Relaxed structures from a DFT study of these cases:
- the reaction ZnCl2(NH3)* + 2 H* (on O) → Zn vacancy holding 2 H + ZnCl2(NH3)(g) at a top Zn atom (originally bonded to 3 O) on bare wurtzite ZnO(10-10)
- the reaction ZnCl2* + NH3(g) → ZnCl2(NH3)* at a top Zn atom (originally bonded to 3 O) on bare wurtzite ZnO(10-10)
- the etch reaction ZnO(s) + 2 HCl(g) + NH3(g) → ZnCl2(NH3)(g) + H2O(g) of bulk ZnO (P63mc)
- a top Zn atom (originally bonded to 3 O) carrying 2 Cl (the surface has 2 H on its O atoms) on bare wurtzite ZnO(10-10)
- a top Zn atom (originally bonded to 3 O) carrying 2 Cl and 1 NH3 (the surface has 2 H on its O atoms) on bare wurtzite ZnO(10-10)
- the reaction Zn* + 2 HCl(g) + NH3(g) → Zn vacancy holding 2 H + ZnCl2(NH3)(g) at a top Zn atom (originally bonded to 3 O) on bare wurtzite ZnO(10-10)

They can include metastable forms and reference structures, such as a clean host or a free molecule. Learned potentials proposed many of the starting structures, and made any amorphous part.

A slab (2 Cl, 5 H, 1 N, 64 O and 64 Zn atoms), relaxed in r2SCAN+rVV10 with the first 64 atoms held:
136
Lattice="12.232 0 0 -5.4269 10.9622 0 0 0 30" pbc="T T F"
O 2.527 0.332 6
O 8.643 0.332 6
O 4.228 3.072 6
O 10.344 3.072 6
O -0.187 5.813 6
O 5.929 5.813 6
O 1.514 8.554 6
O 7.63 8.554 6
Zn 0.992 1.289 6.344
Zn 7.108 1.289 6.344
Zn 2.693 4.03 6.344
Zn 8.809 4.03 6.344
Zn -1.722 6.77 6.344
Zn 4.394 6.77 6.344
Zn -0.02 9.511 6.344
Zn 6.096 9.511 6.344
Zn 3.892 1.382 6.815
Zn 10.008 1.382 6.815
Zn -0.522 4.123 6.815
Zn 5.593 4.123 6.815
Zn 1.179 6.863 6.815
Zn 7.295 6.863 6.815
Zn -3.236 9.604 6.815
Zn 2.88 9.604 6.815
O 5.562 0.35 6.964
O 11.678 0.35 6.964
O 1.147 3.091 6.964
O 7.263 3.091 6.964
O 2.848 5.832 6.964
O 8.964 5.832 6.964
O -1.566 8.572 6.964
O 4.55 8.572 6.964
O 3.349 1.715 8.765
O 9.465 1.715 8.765
O -1.066 4.455 8.765
O 5.05 4.455 8.765
O 0.635 7.196 8.765
O 6.751 7.196 8.765
O -3.779 9.936 8.765
O 2.336 9.936 8.765
Zn 6.102 0.01 8.878
Zn 12.218 0.01 8.878
Zn 1.687 2.75 8.878
Zn 7.803 2.75 8.878
Zn 3.389 5.491 8.878
Zn 9.505 5.491 8.878
Zn -1.026 8.231 8.878
Zn 5.09 8.231 8.878
Zn 3.021 0.02 9.675
Zn 9.136 0.02 9.675
Zn 4.722 2.76 9.675
Zn 10.838 2.76 9.675
Zn 0.307 5.501 9.675
Zn 6.423 5.501 9.675
Zn 2.008 8.242 9.675
Zn 8.124 8.242 9.675
O 0.285 1.722 9.758
O 6.401 1.722 9.758
O 1.986 4.463 9.758
O 8.102 4.463 9.758
O -2.428 7.203 9.758
O 3.688 7.203 9.758
O -0.727 9.944 9.758
O 5.389 9.944 9.758
O 8.594 0.337 11.543
O 10.322 3.099 11.545
O 5.911 5.892 11.537
O 2.513 0.318 11.568
Zn 0.857 1.385 11.627
Zn 6.917 1.355 11.605
O 4.162 3.083 11.552
Zn 8.662 4.152 11.599
O -0.231 5.814 11.579
Zn 4.219 6.893 11.645
O 7.619 8.515 11.564
O 1.5 8.604 11.587
Zn -0.199 9.632 11.649
Zn 5.961 9.555 11.613
Zn 2.491 4.148 11.657
Zn -1.92 6.862 11.656
Zn 10.067 1.338 12.341
O 7.201 3.117 12.401
Zn 5.544 4.194 12.384
Zn 1.152 6.882 12.445
O 11.703 0.303 12.507
Zn 3.869 1.385 12.468
Zn -0.549 4.111 12.507
Zn -3.26 9.552 12.52
Zn 2.901 9.63 12.506
O 5.566 0.368 12.613
O 1.126 3.08 12.57
O 8.971 5.78 12.605
O 2.826 5.857 12.553
Zn 7.303 6.861 12.592
O -1.546 8.557 12.553
O 4.56 8.593 12.587
O 9.469 1.724 14.159
Zn 7.83 2.758 14.16
O 5.06 4.476 14.261
Zn 0.122 0.036 14.372
O 3.371 1.709 14.405
O -1.135 4.453 14.436
O 6.787 7.08 14.436
O 0.586 7.223 14.378
Zn 5.176 8.09 14.433
O -3.748 9.92 14.354
O 2.381 10.02 14.443
Zn 6.102 0.058 14.532
Zn 1.662 2.732 14.522
Zn 3.4 5.514 14.506
Zn 9.384 5.455 14.541
Zn -1.092 8.286 14.496
Zn 0.458 5.392 14.944
Zn 2.147 8.176 14.948
Zn 4.841 2.749 14.982
Zn -2.258 10.824 14.984
Zn 10.906 2.637 15.113
Zn 9.201 0.132 15.221
H -3.33 7.707 15.191
O 0.263 1.691 15.3
O 2.008 4.454 15.284
Zn 6.469 5.441 15.286
O -2.502 7.204 15.273
O 3.694 7.241 15.301
O 5.391 9.949 15.296
O 6.485 1.836 15.365
O 8.077 4.247 15.428
O -0.656 9.953 15.377
H 5.692 9.832 16.204
Zn 7.368 2.971 16.797
Cl 9.497 1.527 17.141
Cl 5.653 4.674 17.346
H 6.337 1.132 18.217
N 6.782 1.995 18.516
H 6.103 2.541 19.035
H 7.553 1.746 19.126

A molecule (2 Cl, 3 H, 1 N and 1 Zn atoms), relaxed in r2SCAN+rVV10:
7
pbc="F F F"
Zn -0.973 -0.116 0.672
Cl -0.922 -2.088 1.439
Cl -1.99 1.736 0.565
N 0.745 0.087 -0.516
H 1.463 0.621 -0.036
H 0.54 0.579 -1.379
H 1.138 -0.819 -0.745
